Relaxed structures: P63/mmc Al5C3N(0001) on P6322 BaAl2O4(0001)

7 cells of Al5C3N(0001) on 3 of BaAl2O4(0001), with [1-540] along [1-100]; the film is strained by +2.1% and +2.1% in the plane and −0.8% along its normal. The learned potential PET-MAD placed the film on the substrate, for up to three pairs of terminations. DFT then relaxed up to 6 Å on each side of the interface, with the rest of the substrate held and the rest of the film rigid, and the same atoms of each slab alone.

The interface (100 Al, 15 Ba, 42 C, 14 N and 60 O atoms), relaxed in r2SCAN+rVV10:
231
Lattice="0 8.9779 0 -7.7751 -4.489 0 0 0 56" pbc="T T F"
O -7.767 1.495 7.5
O -2.584 1.495 7.5
O -5.176 5.984 7.5
Ba -5.188 -0.001 7.759
Ba -0.005 -0.001 7.759
Ba -2.596 4.488 7.759
Al -5.183 -2.992 9.23
Al -2.592 1.497 9.23
Al 0 5.986 9.23
O -6.861 -2.911 9.806
O -4.279 -1.579 9.812
O -7.008 0.008 9.815
O -1.825 0.008 9.815
O -4.269 1.578 9.806
O -6.871 2.909 9.812
O -1.687 2.909 9.812
O -4.417 4.497 9.815
O -1.677 6.066 9.806
Al -2.593 -1.496 10.289
Al -5.184 2.993 10.289
Al -0.001 2.993 10.289
Ba -5.184 0.001 12.029
Ba -0.001 0.001 12.029
O -5.183 2.989 12.03
O 0 2.989 12.03
Ba -2.592 4.49 12.029
O -2.591 7.478 12.03
Al -2.592 -1.496 13.77
Al -5.183 2.993 13.77
Al 0 2.993 13.77
O -6.095 -1.579 14.248
O -3.361 0 14.248
O -6.095 1.579 14.248
O -0.911 1.579 14.248
O -3.503 2.91 14.248
O -5.952 4.489 14.248
O -0.769 4.489 14.248
O -3.503 6.068 14.248
O -0.911 7.399 14.248
Al -5.183 -2.993 14.725
Al -2.592 1.496 14.725
Al 0 5.985 14.725
O -5.183 -2.993 16.465
Ba -5.183 0 16.465
Ba 0 0 16.465
O -2.592 1.496 16.465
Ba -2.592 4.489 16.465
O 0 5.985 16.465
Al -5.183 -2.993 18.204
Al -2.592 1.496 18.204
Al 0 5.985 18.204
O -6.864 -2.91 18.681
O -4.272 -1.579 18.681
O -7.006 0 18.681
O -1.823 0 18.681
O -4.272 1.579 18.681
O -6.864 2.91 18.681
O -1.68 2.91 18.681
O -4.415 4.489 18.681
O -1.68 6.068 18.681
Al -2.592 -1.496 19.159
Al -5.183 2.993 19.159
Al 0 2.993 19.159
O -2.592 -1.496 20.898
Ba -5.183 0 20.898
Ba 0 0 20.898
O -5.183 2.993 20.898
O 0 2.993 20.898
Ba -2.592 4.489 20.898
Al -2.592 -1.496 22.637
Al -5.183 2.993 22.637
Al 0 2.993 22.637
O -6.095 -1.579 23.115
O -3.361 0 23.115
O -6.095 1.579 23.115
O -0.911 1.579 23.115
O -3.503 2.91 23.115
O -5.952 4.489 23.115
O -0.769 4.489 23.115
O -3.503 6.068 23.115
O -0.911 7.399 23.115
Al -5.162 -2.968 23.55
Al -2.606 1.5 23.635
Al -0.014 5.977 23.647
O -4.598 -2.564 25.186
Ba -2.708 4.436 25.197
Ba -5.259 -0.03 25.29
Ba -0.401 -0.162 25.37
O -2.718 1.55 25.423
O -0.167 5.929 25.436
O -7.075 -2.38 26.321
O -5.573 4.111 26.325
Al -5.554 -3.16 26.431
Al -2.84 1.323 27.197
Al -0.299 5.863 27.219
O -3.013 -0.443 27.317
O -7.051 0.016 27.713
O -2.015 5.712 27.666
O -4.245 2.252 27.812
O -7.436 2.91 27.781
O -4.847 -2.635 27.889
Al -7.519 -1.706 27.872
O -1.37 2.026 27.902
Al -5.685 3.313 27.867
Al -3.211 6.974 28.119
Al -5.336 -3.071 29.627
Al -6.543 0.134 29.665
Al -7.723 3.227 29.676
Al -1.17 1.922 29.793
Al -4.17 2.504 29.755
C -5.731 3.898 29.823
Al -2.01 5.156 29.78
C -6.974 -1.885 29.858
C -3.464 6.556 30.099
C -1.321 0.039 30.204
C -4.723 0.679 30.205
C -2.474 3.311 30.209
C -0.223 5.833 30.161
Al -3.178 -0.46 30.262
Al -5.759 3.904 31.842
Al -6.941 -1.856 31.859
Al -0.221 5.83 32.042
Al -3.535 6.433 32.026
Al -1.227 0.064 32.092
Al -4.797 0.751 32.092
Al -2.452 3.299 32.084
C -5.421 5.827 32.882
C -3.195 -0.587 33.002
C -6.554 0.025 33.011
C -0.935 1.994 33.019
C -4.341 2.653 33.02
C -7.58 3.289 33.008
C -2.101 5.205 33.053
Al -7.207 -3.764 33.979
Al -5.075 -1.221 33.97
Al -2.821 1.319 33.983
Al -6.163 2.097 34.005
Al -0.556 3.887 33.998
Al -3.961 4.539 33.989
Al -1.746 7.095 34.001
C -7.266 -3.78 35.905
C -5.044 -1.215 35.905
C -2.823 1.35 35.905
C -6.155 1.991 35.905
C -0.601 3.915 35.905
C -3.933 4.556 35.905
C -1.712 7.122 35.905
Al -3.193 -0.574 36.183
Al -6.525 0.068 36.183
Al -0.972 1.991 36.183
Al -4.304 2.633 36.183
Al -7.636 3.274 36.183
Al -2.082 5.198 36.183
Al -5.414 5.839 36.183
Al -7.267 -3.78 38.154
Al -5.045 -1.215 38.154
N -3.194 -0.574 38.152
N -6.526 0.068 38.152
Al -2.824 1.35 38.154
Al -6.156 1.992 38.154
N -0.973 1.991 38.152
N -4.305 2.633 38.152
N -7.637 3.274 38.152
Al -0.602 3.915 38.154
Al -3.934 4.557 38.154
N -2.083 5.198 38.152
N -5.415 5.839 38.152
Al -1.713 7.122 38.154
Al -3.193 -0.574 40.123
Al -6.526 0.067 40.123
Al -0.972 1.991 40.123
Al -4.304 2.632 40.123
Al -7.636 3.274 40.123
Al -2.083 5.198 40.123
Al -5.415 5.839 40.123
C -7.266 -3.78 40.4
C -5.045 -1.215 40.4
C -2.823 1.35 40.4
C -6.155 1.991 40.4
C -0.602 3.915 40.4
C -3.934 4.556 40.4
C -1.712 7.121 40.4
Al -7.267 -3.78 42.317
Al -5.045 -1.215 42.317
Al -2.824 1.35 42.317
Al -6.156 1.991 42.317
Al -0.603 3.915 42.317
Al -3.935 4.556 42.317
Al -1.713 7.122 42.317
C -3.194 -0.574 43.302
C -6.526 0.067 43.302
C -0.973 1.991 43.302
C -4.305 2.632 43.302
C -7.637 3.273 43.302
C -2.083 5.197 43.302
C -5.415 5.839 43.302
Al -6.895 -1.856 44.286
Al -1.342 0.068 44.286
Al -4.674 0.709 44.286
Al -2.452 3.274 44.286
Al -5.785 3.915 44.286
Al -0.231 5.839 44.286
Al -3.563 6.481 44.286
C -6.894 -1.861 46.197
C -1.341 0.063 46.197
C -4.673 0.704 46.197
C -2.452 3.269 46.197
C -5.784 3.91 46.197
C -0.23 5.834 46.197
C -3.562 6.475 46.197
Al -3.192 -0.578 46.505
Al -6.524 0.063 46.505
Al -0.97 1.987 46.505
Al -4.303 2.628 46.505
Al -7.635 3.27 46.505
Al -2.081 5.193 46.505
Al -5.413 5.835 46.505
Al -6.895 -1.859 48.372
Al -1.342 0.064 48.372
Al -4.674 0.706 48.372
Al -2.452 3.271 48.372
Al -5.785 3.912 48.372
Al -0.231 5.836 48.372
Al -3.563 6.477 48.372
N -3.193 -0.578 48.513
N -6.525 0.063 48.513
N -0.971 1.987 48.513
N -4.303 2.628 48.513
N -7.636 3.27 48.513
N -2.082 5.193 48.513
N -5.414 5.835 48.513

The strained slab of P63/mmc Al5C3N(0001) alone (70 Al, 42 C and 14 N atoms), relaxed in r2SCAN+rVV10:
126
Lattice="0 8.9779 0 -7.7751 -4.489 0 0 0 32" pbc="T T F"
Al -3.193 -0.574 6.679
Al -6.525 0.067 6.679
Al -0.971 1.991 6.679
Al -4.303 2.632 6.679
Al -7.636 3.273 6.679
Al -2.082 5.197 6.679
Al -5.414 5.839 6.679
C -6.895 -1.857 6.88
C -1.342 0.067 6.88
C -4.674 0.709 6.88
C -2.452 3.273 6.88
C -5.784 3.915 6.88
C -0.231 5.839 6.88
C -3.563 6.48 6.88
Al -6.895 -1.856 8.818
Al -1.342 0.068 8.818
Al -4.674 0.709 8.818
Al -2.452 3.274 8.818
Al -5.784 3.916 8.818
Al -0.231 5.839 8.818
Al -3.563 6.481 8.818
C -3.193 -0.573 9.813
C -6.525 0.069 9.813
C -0.971 1.992 9.814
C -4.303 2.634 9.814
C -7.636 3.275 9.813
C -2.082 5.199 9.814
C -5.414 5.84 9.813
Al -7.265 -3.779 10.801
Al -5.044 -1.213 10.801
Al -2.823 1.352 10.801
Al -6.155 1.993 10.801
Al -0.601 3.917 10.801
Al -3.933 4.558 10.801
Al -1.712 7.123 10.801
C -7.265 -3.778 12.716
C -5.043 -1.212 12.716
C -2.822 1.353 12.716
C -6.154 1.994 12.716
C -0.6 3.918 12.716
C -3.932 4.559 12.716
C -1.711 7.124 12.716
Al -3.192 -0.571 12.994
Al -6.524 0.07 12.994
Al -0.971 1.994 12.994
Al -4.303 2.635 12.994
Al -7.635 3.276 12.994
Al -2.081 5.2 12.994
Al -5.413 5.842 12.994
Al -7.265 -3.777 14.964
Al -5.044 -1.212 14.964
N -3.193 -0.571 14.963
N -6.525 0.07 14.963
Al -2.823 1.353 14.964
Al -6.155 1.994 14.964
N -0.971 1.994 14.963
N -4.304 2.635 14.963
N -7.636 3.276 14.963
Al -0.601 3.918 14.964
Al -3.933 4.559 14.964
N -2.082 5.2 14.963
N -5.414 5.842 14.963
Al -1.712 7.124 14.964
Al -3.192 -0.572 16.933
Al -6.525 0.07 16.933
Al -0.971 1.994 16.933
Al -4.303 2.635 16.933
Al -7.635 3.276 16.933
Al -2.082 5.2 16.933
Al -5.414 5.841 16.933
C -7.265 -3.778 17.211
C -5.043 -1.213 17.211
C -2.822 1.352 17.211
C -6.154 1.994 17.211
C -0.601 3.917 17.211
C -3.933 4.559 17.211
C -1.711 7.124 17.211
Al -7.266 -3.778 19.128
Al -5.044 -1.213 19.128
Al -2.823 1.353 19.128
Al -6.155 1.994 19.128
Al -0.602 3.918 19.128
Al -3.934 4.559 19.128
Al -1.712 7.124 19.128
C -3.193 -0.572 20.113
C -6.525 0.07 20.113
C -0.971 1.994 20.113
C -4.304 2.635 20.113
C -7.636 3.276 20.113
C -2.082 5.2 20.113
C -5.414 5.841 20.113
Al -6.894 -1.854 21.096
Al -1.341 0.07 21.096
Al -4.673 0.711 21.096
Al -2.451 3.277 21.096
Al -5.784 3.918 21.096
Al -0.23 5.842 21.096
Al -3.562 6.483 21.096
C -6.893 -1.859 23.008
C -1.34 0.065 23.008
C -4.672 0.707 23.008
C -2.45 3.272 23.008
C -5.783 3.913 23.008
C -0.229 5.837 23.008
C -3.561 6.478 23.008
Al -3.191 -0.576 23.316
Al -6.523 0.066 23.316
Al -0.969 1.99 23.316
Al -4.301 2.631 23.316
Al -7.634 3.272 23.316
Al -2.08 5.196 23.316
Al -5.412 5.837 23.316
Al -6.894 -1.857 25.183
Al -1.341 0.067 25.183
Al -4.673 0.708 25.183
Al -2.451 3.273 25.183
Al -5.784 3.915 25.183
Al -0.23 5.838 25.183
Al -3.562 6.48 25.183
N -3.191 -0.576 25.324
N -6.524 0.066 25.324
N -0.97 1.99 25.324
N -4.302 2.631 25.324
N -7.634 3.272 25.324
N -2.081 5.196 25.324
N -5.413 5.837 25.324

The interface (100 Al, 15 Ba, 42 C, 14 N and 60 O atoms), relaxed in r2SCAN+rVV10:
231
Lattice="0 8.9779 0 -7.7751 -4.489 0 0 0 56" pbc="T T F"
O -7.767 1.495 7.4
O -2.584 1.495 7.4
O -5.176 5.984 7.4
Ba -5.188 -0.001 7.659
Ba -0.005 -0.001 7.659
Ba -2.596 4.488 7.659
Al -5.183 -2.992 9.129
Al -2.592 1.497 9.129
Al 0 5.986 9.129
O -6.861 -2.911 9.705
O -4.279 -1.579 9.711
O -7.008 0.008 9.714
O -1.825 0.008 9.714
O -4.269 1.578 9.705
O -6.871 2.909 9.711
O -1.687 2.909 9.711
O -4.417 4.497 9.714
O -1.677 6.066 9.705
Al -2.593 -1.496 10.189
Al -5.184 2.993 10.189
Al -0.001 2.993 10.189
Ba -5.184 0.001 11.929
Ba -0.001 0.001 11.929
O -5.183 2.989 11.929
O 0 2.989 11.929
Ba -2.592 4.49 11.929
O -2.591 7.478 11.929
Al -2.592 -1.496 13.67
Al -5.183 2.993 13.67
Al 0 2.993 13.67
O -6.095 -1.579 14.148
O -3.361 0 14.148
O -6.095 1.579 14.148
O -0.911 1.579 14.148
O -3.503 2.91 14.148
O -5.952 4.489 14.148
O -0.769 4.489 14.148
O -3.503 6.068 14.148
O -0.911 7.399 14.148
Al -5.183 -2.993 14.625
Al -2.592 1.496 14.625
Al 0 5.985 14.625
O -5.183 -2.993 16.364
Ba -5.183 0 16.364
Ba 0 0 16.364
O -2.592 1.496 16.364
Ba -2.592 4.489 16.364
O 0 5.985 16.364
Al -5.183 -2.993 18.103
Al -2.592 1.496 18.103
Al 0 5.985 18.103
O -6.864 -2.91 18.581
O -4.272 -1.579 18.581
O -7.006 0 18.581
O -1.823 0 18.581
O -4.272 1.579 18.581
O -6.864 2.91 18.581
O -1.68 2.91 18.581
O -4.415 4.489 18.581
O -1.68 6.068 18.581
Al -2.592 -1.496 19.058
Al -5.183 2.993 19.058
Al 0 2.993 19.058
O -2.592 -1.496 20.798
Ba -5.183 0 20.798
Ba 0 0 20.798
O -5.183 2.993 20.798
O 0 2.993 20.798
Ba -2.592 4.489 20.798
Al -2.592 -1.496 22.537
Al -5.183 2.993 22.537
Al 0 2.993 22.537
O -6.095 -1.579 23.014
O -3.361 0 23.014
O -6.095 1.579 23.014
O -0.911 1.579 23.014
O -3.503 2.91 23.014
O -5.952 4.489 23.014
O -0.769 4.489 23.014
O -3.503 6.068 23.014
O -0.911 7.399 23.014
Al -2.602 1.511 23.505
Al -5.165 5.987 23.505
Al -0.008 5.968 23.505
Ba -5.184 0 25.12
O -4.957 -2.842 25.239
O -7.759 1.226 25.239
O -2.833 1.616 25.239
Ba -2.593 4.489 25.187
Ba -0.004 0.001 25.276
Al -2.439 1.621 26.939
Al -5.155 5.789 26.938
Al -0.188 6.059 26.938
O -6.831 -2.834 27.181
O -1.906 -0.006 27.187
O -6.821 2.845 27.185
O -1.376 2.971 27.201
O -4.52 4.193 27.198
O -1.889 6.305 27.196
O -4.457 -1.845 27.877
Al -7.55 -1.441 27.892
Al -2.755 -1.326 27.892
O -7.149 0.293 27.877
O -3.954 1.554 27.875
Al -5.254 2.769 27.893
Al -4.813 -1.993 29.726
Al -7.102 0.674 29.726
Al -3.649 1.322 29.726
N -6.791 -1.401 29.813
N -3.173 -0.686 29.813
N -5.6 2.09 29.813
N -2.206 2.571 30.012
N -4.453 5.111 30.012
N -1.131 5.788 30.012
N -0.005 0.001 30.108
Al -2.597 4.489 30.108
Al -0.453 1.823 30.28
Al -5.978 3.967 30.28
Al -1.359 7.68 30.28
Al -6.659 -1.26 31.882
Al -3.361 -0.643 31.883
Al -5.544 1.905 31.883
Al -2.288 2.555 31.978
Al -4.427 5.19 31.978
Al -1.075 5.725 31.978
Al -0.005 0.001 32.123
C -4.834 -1.887 32.227
C -7.001 0.638 32.226
C -3.73 1.251 32.227
C -0.386 1.947 32.304
C -5.904 3.847 32.304
C -2.596 4.49 32.278
C -1.5 7.675 32.304
Al -4.831 -1.894 34.152
Al -7.008 0.64 34.152
Al -3.725 1.258 34.153
Al -0.377 1.961 34.205
Al -5.897 3.833 34.205
Al -2.597 4.49 34.186
Al -1.516 7.677 34.205
C -6.669 -1.281 35.172
C -3.337 -0.64 35.172
C -0.004 0.001 35.172
C -5.558 1.925 35.172
C -2.226 2.566 35.172
C -4.447 5.131 35.172
C -1.115 5.773 35.172
Al -6.299 -3.205 36.157
Al -5.188 0.002 36.157
Al -1.856 0.643 36.157
Al -7.41 2.567 36.157
Al -4.078 3.208 36.157
Al -0.745 3.849 36.157
Al -2.967 6.414 36.157
C -6.298 -3.205 38.074
C -5.187 0.002 38.074
C -1.855 0.643 38.074
C -7.409 2.567 38.074
C -4.077 3.208 38.074
C -0.744 3.849 38.074
C -2.966 6.414 38.074
Al -6.669 -1.281 38.352
Al -3.336 -0.64 38.352
Al -0.004 0.002 38.352
Al -5.558 1.926 38.352
Al -2.226 2.567 38.352
Al -4.447 5.132 38.352
Al -1.115 5.773 38.352
Al -6.299 -3.204 40.322
N -6.669 -1.281 40.321
N -3.337 -0.64 40.321
Al -5.188 0.002 40.322
N -0.004 0.002 40.321
Al -1.856 0.644 40.322
N -5.558 1.926 40.321
Al -7.41 2.567 40.322
N -2.226 2.567 40.321
Al -4.077 3.209 40.322
Al -0.745 3.85 40.322
N -4.447 5.132 40.321
N -1.115 5.773 40.321
Al -2.967 6.415 40.322
Al -6.669 -1.28 42.291
Al -3.337 -0.639 42.291
Al -0.004 0.002 42.291
Al -5.558 1.926 42.291
Al -2.226 2.567 42.291
Al -4.447 5.133 42.291
Al -1.115 5.774 42.291
C -6.299 -3.204 42.569
C -5.188 0.002 42.569
C -1.856 0.643 42.569
C -7.409 2.567 42.569
C -4.077 3.208 42.569
C -0.745 3.85 42.569
C -2.967 6.415 42.569
Al -6.3 -3.205 44.483
Al -5.189 0.001 44.483
Al -1.857 0.642 44.483
Al -7.411 2.566 44.483
Al -4.079 3.207 44.483
Al -0.747 3.849 44.483
Al -2.968 6.414 44.483
C -6.67 -1.282 45.461
C -3.337 -0.641 45.461
C -0.005 0.001 45.461
C -5.559 1.925 45.461
C -2.227 2.566 45.461
C -4.448 5.131 45.461
C -1.116 5.772 45.461
Al -4.821 -1.924 46.458
Al -7.043 0.642 46.458
Al -3.711 1.283 46.458
Al -0.378 1.924 46.458
Al -5.932 3.848 46.458
Al -2.6 4.489 46.458
Al -1.489 7.696 46.458
C -4.819 -1.922 48.401
C -7.041 0.643 48.401
C -3.708 1.284 48.401
C -0.376 1.925 48.401
C -5.93 3.849 48.401
C -2.598 4.49 48.401
C -1.487 7.697 48.401
Al -6.67 -1.281 48.613
Al -3.338 -0.639 48.613
Al -0.006 0.002 48.613
Al -5.559 1.926 48.613
Al -2.227 2.567 48.613
Al -4.449 5.132 48.613
Al -1.117 5.774 48.613

The strained slab of P63/mmc Al5C3N(0001) alone (70 Al, 42 C and 14 N atoms), relaxed in r2SCAN+rVV10:
126
Lattice="0 8.9779 0 -7.7751 -4.489 0 0 0 32" pbc="T T F"
N -6.67 -1.28 6.682
N -3.338 -0.639 6.682
N -0.006 0.003 6.682
N -5.56 1.926 6.682
N -2.228 2.567 6.682
N -4.449 5.132 6.682
N -1.117 5.774 6.682
Al -4.819 -1.922 6.82
Al -7.041 0.643 6.82
Al -3.709 1.284 6.82
Al -0.377 1.927 6.82
Al -5.93 3.85 6.82
Al -2.598 4.491 6.82
Al -1.487 7.698 6.82
Al -6.671 -1.28 8.682
Al -3.338 -0.639 8.682
Al -0.006 0.002 8.682
Al -5.56 1.926 8.682
Al -2.228 2.568 8.682
Al -4.449 5.133 8.682
Al -1.117 5.774 8.682
C -4.819 -1.921 8.983
C -7.041 0.644 8.983
C -3.709 1.285 8.983
C -0.376 1.926 8.983
C -5.93 3.85 8.983
C -2.598 4.492 8.983
C -1.487 7.698 8.983
Al -4.82 -1.92 10.895
Al -7.041 0.645 10.895
Al -3.709 1.286 10.895
Al -0.377 1.927 10.895
Al -5.931 3.851 10.895
Al -2.598 4.492 10.895
Al -1.488 7.699 10.895
C -6.671 -1.279 11.885
C -3.339 -0.637 11.885
C -0.006 0.004 11.885
C -5.56 1.928 11.885
C -2.228 2.569 11.885
C -4.449 5.134 11.885
C -1.117 5.775 11.885
Al -6.301 -3.202 12.87
Al -5.19 0.004 12.87
Al -1.858 0.646 12.87
Al -7.412 2.57 12.87
Al -4.08 3.211 12.87
Al -0.747 3.852 12.87
Al -2.969 6.417 12.87
C -6.3 -3.202 14.787
C -5.189 0.004 14.787
C -1.857 0.645 14.787
C -7.411 2.569 14.787
C -4.078 3.211 14.787
C -0.746 3.852 14.787
C -2.968 6.417 14.787
Al -6.67 -1.278 15.065
Al -3.338 -0.637 15.065
Al -0.006 0.005 15.065
Al -5.56 1.928 15.065
Al -2.228 2.57 15.065
Al -4.449 5.135 15.065
Al -1.117 5.776 15.065
Al -6.301 -3.201 17.036
N -6.671 -1.278 17.035
N -3.338 -0.637 17.035
Al -5.19 0.005 17.036
N -0.006 0.005 17.035
Al -1.858 0.646 17.036
N -5.56 1.928 17.035
Al -7.411 2.57 17.036
N -2.228 2.57 17.035
Al -4.079 3.212 17.036
Al -0.747 3.853 17.036
N -4.449 5.135 17.035
N -1.117 5.776 17.035
Al -2.969 6.418 17.036
Al -6.671 -1.278 19.005
Al -3.339 -0.636 19.005
Al -0.006 0.005 19.005
Al -5.56 1.929 19.005
Al -2.228 2.57 19.005
Al -4.449 5.135 19.005
Al -1.117 5.777 19.005
C -6.301 -3.201 19.282
C -5.19 0.005 19.282
C -1.858 0.646 19.282
C -7.411 2.57 19.282
C -4.079 3.211 19.282
C -0.747 3.853 19.282
C -2.968 6.418 19.282
Al -6.302 -3.203 21.197
Al -5.191 0.004 21.197
Al -1.859 0.645 21.197
Al -7.413 2.569 21.197
Al -4.081 3.21 21.197
Al -0.748 3.851 21.197
Al -2.97 6.417 21.197
C -6.671 -1.279 22.174
C -3.339 -0.638 22.174
C -0.007 0.003 22.174
C -5.561 1.927 22.174
C -2.228 2.568 22.174
C -4.45 5.134 22.174
C -1.118 5.775 22.174
Al -4.823 -1.921 23.171
Al -7.045 0.644 23.171
Al -3.712 1.286 23.171
Al -0.38 1.927 23.171
Al -5.934 3.851 23.171
Al -2.602 4.492 23.171
Al -1.491 7.698 23.171
C -4.821 -1.919 25.114
C -7.042 0.646 25.114
C -3.71 1.287 25.114
C -0.378 1.928 25.114
C -5.932 3.852 25.114
C -2.6 4.493 25.114
C -1.489 7.7 25.114
Al -6.672 -1.278 25.326
Al -3.34 -0.636 25.326
Al -0.008 0.005 25.326
Al -5.561 1.929 25.326
Al -2.229 2.57 25.326
Al -4.451 5.135 25.326
Al -1.119 5.776 25.326

The interface (100 Al, 15 Ba, 42 C, 14 N and 60 O atoms), relaxed in r2SCAN+rVV10:
231
Lattice="0 8.9779 0 -7.7751 -4.489 0 0 0 56" pbc="T T F"
Al -5.19 -2.994 7.476
Al -2.599 1.495 7.476
Al -0.007 5.984 7.476
O -6.856 -2.897 7.686
O -4.275 -1.601 7.706
O -7.033 0.004 7.694
O -1.85 0.004 7.694
O -4.264 1.592 7.686
O -6.867 2.888 7.706
O -1.684 2.888 7.706
O -4.442 4.493 7.694
O -1.673 6.081 7.686
Al -2.597 -1.498 8.127
Al -5.188 2.991 8.127
Al -0.005 2.991 8.127
O -7.771 -1.499 9.876
Ba -5.188 -0.001 9.86
Ba -0.004 -0.001 9.86
O -5.179 2.99 9.876
Ba -2.596 4.488 9.86
O -2.587 7.479 9.876
Al -2.592 -1.496 11.615
Al -5.183 2.993 11.615
Al 0 2.993 11.615
O -6.095 -1.579 12.092
O -3.361 0 12.092
O -6.095 1.579 12.092
O -0.911 1.579 12.092
O -3.503 2.91 12.092
O -5.952 4.489 12.092
O -0.769 4.489 12.092
O -3.503 6.068 12.092
O -0.911 7.399 12.092
Al -5.183 -2.993 12.57
Al -2.592 1.496 12.57
Al 0 5.985 12.57
O -5.183 -2.993 14.309
Ba -5.183 0 14.309
Ba 0 0 14.309
O -2.592 1.496 14.309
Ba -2.592 4.489 14.309
O 0 5.985 14.309
Al -5.183 -2.993 16.048
Al -2.592 1.496 16.048
Al 0 5.985 16.048
O -6.864 -2.91 16.526
O -4.272 -1.579 16.526
O -7.006 0 16.526
O -1.823 0 16.526
O -4.272 1.579 16.526
O -6.864 2.91 16.526
O -1.68 2.91 16.526
O -4.415 4.489 16.526
O -1.68 6.068 16.526
Al -2.592 -1.496 17.003
Al -5.183 2.993 17.003
Al 0 2.993 17.003
O -2.592 -1.496 18.742
Ba -5.183 0 18.742
Ba 0 0 18.742
O -5.183 2.993 18.742
O 0 2.993 18.742
Ba -2.592 4.489 18.742
Al -2.592 -1.496 20.481
Al -5.183 2.993 20.481
Al 0 2.993 20.481
O -6.095 -1.579 20.959
O -3.361 0 20.959
O -6.095 1.579 20.959
O -0.911 1.579 20.959
O -3.503 2.91 20.959
O -5.952 4.489 20.959
O -0.769 4.489 20.959
O -3.503 6.068 20.959
O -0.911 7.399 20.959
Al -5.183 -2.993 21.436
Al -2.592 1.496 21.436
Al 0 5.985 21.436
Ba -5.183 0 23.1
Ba 0 0 23.109
O -2.396 1.458 23.174
O -5.32 5.842 23.174
O -0.064 6.174 23.173
Ba -2.59 4.489 23.254
Al -5.217 -3.003 24.913
Al -7.769 1.534 24.912
Al -2.561 1.475 24.912
O -4.179 -1.604 25.063
O -7.074 -0.064 25.063
O -4.292 1.672 25.066
O -1.685 2.86 25.523
O -4.454 4.522 25.517
O -1.63 6.091 25.524
O -6.822 -2.823 25.594
O -1.91 -0.008 25.584
O -6.808 2.839 25.58
Al -5.088 2.95 25.961
Al -0.007 3.1 25.967
Al -2.676 7.426 25.964
Ba -5.183 0.004 27.038
Ba -7.772 4.485 27.481
Ba -2.592 4.493 27.568
O -3.153 -1.64 27.654
O -7.627 -0.921 27.654
O -4.776 2.588 27.652
Al -3.558 -1.358 29.477
Al -7.184 -0.713 29.476
Al -4.815 2.101 29.476
C -5.185 0.009 29.778
C -7.414 -2.594 30.124
C -1.814 -0.617 30.125
Al -1.519 1.322 30.114
C -6.327 3.243 30.125
Al -5.883 5.159 30.116
Al -0.379 7.019 30.12
C -2.984 2.602 30.18
C -0.756 5.111 30.182
C -4.043 5.786 30.182
Al -2.594 4.5 30.497
Al -5.186 0.01 31.758
Al -7.389 -2.496 32.047
Al -1.914 -0.641 32.048
Al -6.255 3.172 32.047
Al -3.075 2.45 32.089
Al -0.58 5.108 32.091
Al -4.129 5.941 32.09
C -3.716 -1.237 33.036
C -7.003 -0.637 33.036
C -1.509 1.282 33.035
C -4.839 1.91 33.036
C -2.594 4.501 32.977
C -5.924 5.169 33.034
C -0.351 7.05 33.034
Al -5.566 -1.838 34.022
Al -0.003 0.012 34.006
Al -3.395 0.608 34.022
Al -6.599 1.266 34.022
Al -1.159 3.189 34.009
Al -4.448 3.912 34.009
Al -2.177 6.4 34.009
C -5.557 -1.912 35.928
C -0.003 0.012 35.928
C -3.335 0.653 35.928
C -6.667 1.294 35.928
C -1.114 3.218 35.928
C -4.446 3.859 35.928
C -2.224 6.424 35.928
Al -3.705 -1.271 36.207
Al -7.038 -0.63 36.207
Al -1.484 1.294 36.207
Al -4.816 1.936 36.207
Al -2.595 4.501 36.207
Al -5.927 5.142 36.207
Al -0.373 7.066 36.207
Al -5.557 -1.912 38.177
N -3.706 -1.271 38.176
N -7.039 -0.629 38.176
Al -0.004 0.012 38.177
Al -3.336 0.653 38.177
Al -6.668 1.294 38.177
N -1.485 1.294 38.176
N -4.817 1.936 38.176
Al -1.115 3.218 38.177
Al -4.447 3.859 38.177
N -2.596 4.501 38.176
N -5.928 5.142 38.176
Al -2.225 6.425 38.177
N -0.374 7.066 38.176
Al -3.706 -1.271 40.146
Al -7.038 -0.63 40.146
Al -1.484 1.294 40.146
Al -4.817 1.935 40.146
Al -2.595 4.5 40.146
Al -5.927 5.142 40.146
Al -0.374 7.066 40.146
C -5.557 -1.912 40.424
C -0.003 0.011 40.424
C -3.336 0.653 40.424
C -6.668 1.294 40.424
C -1.114 3.218 40.424
C -4.446 3.859 40.424
C -2.225 6.424 40.424
Al -5.558 -1.912 42.341
Al -0.004 0.012 42.341
Al -3.336 0.653 42.341
Al -6.669 1.294 42.341
Al -1.115 3.218 42.341
Al -4.447 3.859 42.341
Al -2.226 6.424 42.341
C -3.706 -1.271 43.326
C -7.038 -0.63 43.326
C -1.485 1.294 43.326
C -4.817 1.935 43.326
C -2.596 4.5 43.326
C -5.928 5.142 43.326
C -0.374 7.065 43.326
Al -7.408 -2.553 44.309
Al -1.854 -0.629 44.309
Al -5.186 0.012 44.309
Al -2.965 2.577 44.309
Al -6.297 3.218 44.309
Al -0.743 5.142 44.309
Al -4.076 5.783 44.309
C -7.407 -2.558 46.22
C -1.853 -0.634 46.22
C -5.185 0.007 46.22
C -2.964 2.572 46.22
C -6.296 3.213 46.22
C -0.742 5.137 46.22
C -4.075 5.778 46.22
Al -3.704 -1.275 46.529
Al -7.036 -0.634 46.529
Al -1.483 1.29 46.529
Al -4.815 1.931 46.529
Al -2.593 4.496 46.529
Al -5.926 5.138 46.529
Al -0.372 7.061 46.529
Al -7.408 -2.557 48.396
Al -1.854 -0.633 48.396
Al -5.186 0.008 48.396
Al -2.965 2.574 48.396
Al -6.297 3.215 48.396
Al -0.743 5.139 48.396
Al -4.075 5.78 48.396
N -3.705 -1.275 48.537
N -7.037 -0.634 48.537
N -1.483 1.29 48.537
N -4.816 1.931 48.537
N -2.594 4.496 48.537
N -5.926 5.137 48.537
N -0.373 7.061 48.537
